Relaxed structures: Pna21 ZnGeN2(010) on P63mc GaN(11-20)

1 cell of ZnGeN2(010) on 1 of GaN(11-20), with [001] along [0001]; the film is strained by +1.3% and +0.0% in the plane and −0.4% along its normal. The learned potential PET-MAD placed the film on the substrate, for up to three pairs of terminations. DFT then relaxed up to 6 Å on each side of the interface, with the rest of the substrate held and the rest of the film rigid, and the same atoms of each slab alone.

The interface (24 Ga, 12 Ge, 48 N and 12 Zn atoms), relaxed in r2SCAN+rVV10:
96
Lattice="5.1828 0 0 0 5.512 0 0 0 50.4" pbc="T T F"
N 3.25 0.934 6.829
N 0.658 4.575 6.83
Ga 5.057 0.725 7.058
Ga 2.465 4.783 7.056
N 0.642 1.835 8.416
Ga 2.592 1.857 8.378
N 3.233 3.675 8.416
Ga 5.181 3.653 8.377
N 3.223 0.927 10.006
Ga 5.177 0.911 10.034
N 0.632 4.583 10.005
Ga 2.586 4.6 10.033
N 0.639 1.837 11.6
Ga 2.591 1.837 11.6
Ga 0 3.675 11.6
N 3.23 3.675 11.6
Ga 0 0.919 13.192
N 3.23 0.919 13.192
N 0.639 4.593 13.192
Ga 2.591 4.593 13.192
N 0.639 1.837 14.783
Ga 2.591 1.837 14.783
Ga 0 3.675 14.783
N 3.23 3.675 14.783
Ga 0 0.919 16.374
N 3.23 0.919 16.374
N 0.639 4.593 16.374
Ga 2.591 4.593 16.374
N 0.639 1.837 17.965
Ga 2.591 1.837 17.965
Ga 0 3.675 17.965
N 3.23 3.675 17.965
N 0.639 4.596 19.546
Ga 2.589 4.595 19.547
N 3.23 0.918 19.553
Ga 5.182 0.918 19.553
N 0.64 1.84 21.147
Ga 2.594 1.841 21.14
N 3.229 3.673 21.121
Ga 5.176 3.676 21.131
N 3.229 0.912 22.733
Ga 5.179 0.908 22.719
N 0.64 4.594 22.707
Ga 2.589 4.586 22.72
N 0.635 1.834 24.347
Ga 2.613 1.867 24.303
N 3.237 3.66 24.257
Ga 5.156 3.709 24.308
N 0.569 4.689 25.842
Ge 0.031 0.918 25.891
N 3.323 1.031 25.941
Zn 2.582 4.58 25.896
N 0.731 1.771 27.375
Ge 2.591 1.814 27.486
Zn 0.004 3.681 27.475
N 3.155 3.582 27.591
N 3.157 0.826 28.961
Zn 0.012 0.918 29.073
Ge 2.591 4.559 29.072
N 0.732 4.519 29.173
N 3.325 3.769 30.579
Zn 2.603 1.853 30.656
Ge 0.004 3.72 30.673
N 0.564 1.939 30.757
N 0.563 4.696 32.161
Ge 0.006 0.967 32.253
N 3.325 1.014 32.35
Zn 2.602 4.611 32.267
N 0.735 1.759 33.764
Zn 0.01 3.673 33.849
Ge 2.598 1.805 33.861
N 3.156 3.589 33.954
N 3.155 0.833 35.358
Zn 0.01 0.917 35.463
N 0.735 4.514 35.546
Ge 2.598 4.561 35.452
Zn 2.603 1.855 37.044
N 3.325 3.769 36.963
N 0.564 1.939 37.15
Ge 0.007 3.723 37.057
Ge 0.006 0.967 38.646
N 0.563 4.696 38.554
N 3.325 1.014 38.743
Zn 2.602 4.611 38.66
N 0.726 1.752 40.164
Ge 2.59 1.805 40.242
Zn 0.005 3.67 40.198
N 3.147 3.593 40.336
N 3.148 0.833 41.754
Zn 5.176 0.881 41.92
Ge 2.611 4.571 41.855
N 0.748 4.535 41.956
Ge 5.1 3.422 43.146
Zn 2.456 1.968 43.285
N 3.351 3.722 43.311
N 0.584 1.864 43.584

The strained slab of Pna21 ZnGeN2(010) alone (12 Ge, 24 N and 12 Zn atoms), relaxed in r2SCAN+rVV10:
48
Lattice="5.1828 0 0 0 5.512 0 0 0 32" pbc="T T F"
N 0.574 4.611 7.069
N 3.346 0.96 7.351
Zn 2.453 4.71 7.367
Ge 5.098 0.666 7.495
N 0.743 1.775 8.71
Zn 5.179 3.638 8.734
Ge 2.608 1.811 8.802
N 3.156 3.585 8.908
N 3.147 0.837 10.327
Zn 0.004 0.914 10.447
Ge 2.59 4.563 10.412
N 0.727 4.509 10.492
N 3.321 3.768 11.918
Zn 2.599 1.855 12.002
Ge 0.002 3.724 12.004
N 0.561 1.94 12.1
N 0.559 4.697 13.505
Ge 0.003 0.968 13.597
Zn 2.599 4.612 13.61
N 3.322 1.015 13.693
N 0.732 1.76 15.107
Ge 2.595 1.807 15.204
Zn 0.007 3.674 15.192
N 3.152 3.59 15.297
N 3.152 0.834 16.701
Zn 0.007 0.918 16.806
Ge 2.595 4.562 16.795
N 0.732 4.516 16.889
N 3.322 3.77 18.306
Zn 2.6 1.856 18.387
Ge 0.003 3.724 18.4
N 0.561 1.94 18.493
N 0.559 4.697 19.897
Ge 0.003 0.968 19.989
Zn 2.599 4.612 20.003
N 3.322 1.015 20.086
N 0.723 1.754 21.507
Zn 0.002 3.671 21.541
Ge 2.587 1.806 21.585
N 3.143 3.594 21.68
N 3.145 0.834 23.097
Ge 2.608 4.572 23.198
Zn 5.173 0.882 23.263
N 0.745 4.536 23.299
Ge 5.097 3.423 24.489
Zn 2.453 1.969 24.628
N 3.348 3.723 24.655
N 0.581 1.865 24.927

The interface (24 Ga, 12 Ge, 48 N and 12 Zn atoms), relaxed in r2SCAN+rVV10:
96
Lattice="5.1828 0 0 0 5.512 0 0 0 50.4" pbc="T T F"
N 3.25 0.934 6.836
N 0.658 4.575 6.837
Ga 5.057 0.725 7.065
Ga 2.465 4.783 7.063
N 0.642 1.835 8.424
Ga 2.592 1.857 8.385
N 3.233 3.675 8.423
Ga 5.181 3.653 8.384
N 3.223 0.927 10.013
Ga 5.177 0.911 10.041
N 0.632 4.583 10.013
Ga 2.586 4.6 10.04
N 0.639 1.837 11.607
Ga 2.591 1.837 11.607
Ga 0 3.675 11.607
N 3.23 3.675 11.607
Ga 0 0.919 13.199
N 3.23 0.919 13.199
N 0.639 4.593 13.199
Ga 2.591 4.593 13.199
N 0.639 1.837 14.79
Ga 2.591 1.837 14.79
Ga 0 3.675 14.79
N 3.23 3.675 14.79
Ga 0 0.919 16.381
N 3.23 0.919 16.381
N 0.639 4.593 16.381
Ga 2.591 4.593 16.381
N 0.639 1.837 17.972
Ga 2.591 1.837 17.972
Ga 0 3.675 17.972
N 3.23 3.675 17.972
N 3.23 0.919 19.562
Ga 5.181 0.918 19.554
N 0.639 4.596 19.551
Ga 2.589 4.596 19.559
N 0.638 1.844 21.126
Ga 2.585 1.843 21.146
Ga 0.002 3.677 21.139
N 3.23 3.678 21.156
Ga 0.006 0.933 22.728
N 3.234 0.929 22.743
N 0.635 4.609 22.71
Ga 2.58 4.612 22.725
Ga 2.558 1.833 24.315
N 0.644 1.871 24.261
Ga 0.029 3.675 24.31
N 3.233 3.706 24.359
Zn 0.021 0.909 25.896
N 3.145 0.856 25.945
N 0.72 4.547 25.855
Ge 2.546 4.559 25.901
N 3.164 3.597 27.375
Ge 2.59 1.823 27.485
Zn 0.014 3.682 27.494
N 0.737 1.769 27.596
N 3.33 1.012 28.971
Ge 0.011 0.962 29.09
Zn 2.599 4.611 29.071
N 0.566 4.696 29.187
N 0.562 1.937 30.584
Zn 2.601 1.85 30.678
Ge 0.005 3.717 30.671
N 3.324 3.767 30.76
N 0.733 4.512 32.174
Zn 0.009 0.914 32.259
Ge 2.597 4.558 32.271
N 3.154 0.83 32.364
N 3.154 3.586 33.768
Ge 2.597 1.802 33.861
Zn 0.009 3.67 33.873
N 0.733 1.756 33.956
N 3.324 1.01 35.373
Ge 0.005 0.964 35.467
Zn 2.602 4.608 35.454
N 0.563 4.692 35.559
N 0.561 1.937 36.964
Zn 2.601 1.852 37.069
Ge 0.005 3.72 37.056
N 3.324 3.767 37.153
N 0.733 4.512 38.567
Zn 0.009 0.914 38.652
Ge 2.597 4.558 38.664
N 3.154 0.83 38.757
Ge 2.591 1.807 40.238
N 3.146 3.595 40.169
Zn 0.001 3.652 40.221
N 0.727 1.741 40.345
N 3.314 1.025 41.768
Ge 5.173 0.954 41.873
Zn 2.594 4.652 41.92
N 0.583 4.705 41.977
Ge 4.975 3.557 43.17
N 0.577 1.94 43.33
Zn 2.485 2.105 43.263
N 3.305 3.804 43.578

The strained slab of Pna21 ZnGeN2(010) alone (12 Ge, 24 N and 12 Zn atoms), relaxed in r2SCAN+rVV10:
48
Lattice="5.1828 0 0 0 5.512 0 0 0 32" pbc="T T F"
N 0.703 4.479 7.09
N 3.167 0.825 7.346
Zn 5.083 0.682 7.388
Ge 2.382 4.715 7.481
N 3.17 3.575 8.698
Zn 5.182 3.627 8.736
Ge 2.582 1.813 8.793
N 0.724 1.747 8.909
N 3.314 1.026 10.328
Ge 5.179 0.957 10.427
Zn 2.594 4.626 10.434
N 0.555 4.684 10.498
N 0.56 1.936 11.916
Zn 2.595 1.853 12.017
Ge 0.005 3.717 11.994
N 3.322 3.767 12.094
N 0.731 4.512 13.509
Zn 0.006 0.914 13.593
Ge 2.595 4.558 13.605
N 3.152 0.83 13.698
N 3.152 3.586 15.102
Ge 2.595 1.802 15.196
Zn 0.007 3.67 15.207
N 0.731 1.756 15.29
N 3.322 1.01 16.707
Ge 0.003 0.964 16.801
Zn 2.599 4.608 16.789
N 0.56 4.692 16.894
N 0.559 1.937 18.299
Zn 2.599 1.852 18.404
Ge 0.003 3.72 18.39
N 3.322 3.767 18.487
N 0.731 4.512 19.901
Zn 0.006 0.914 19.986
Ge 2.595 4.558 19.998
N 3.152 0.83 20.091
N 3.144 3.595 21.503
Ge 2.589 1.807 21.573
Zn 5.181 3.652 21.555
N 0.725 1.741 21.679
N 3.312 1.025 23.103
Ge 5.171 0.954 23.207
N 0.581 4.705 23.311
Zn 2.592 4.652 23.254
Ge 4.973 3.557 24.504
Zn 2.482 2.104 24.598
N 0.575 1.94 24.664
N 3.303 3.804 24.912
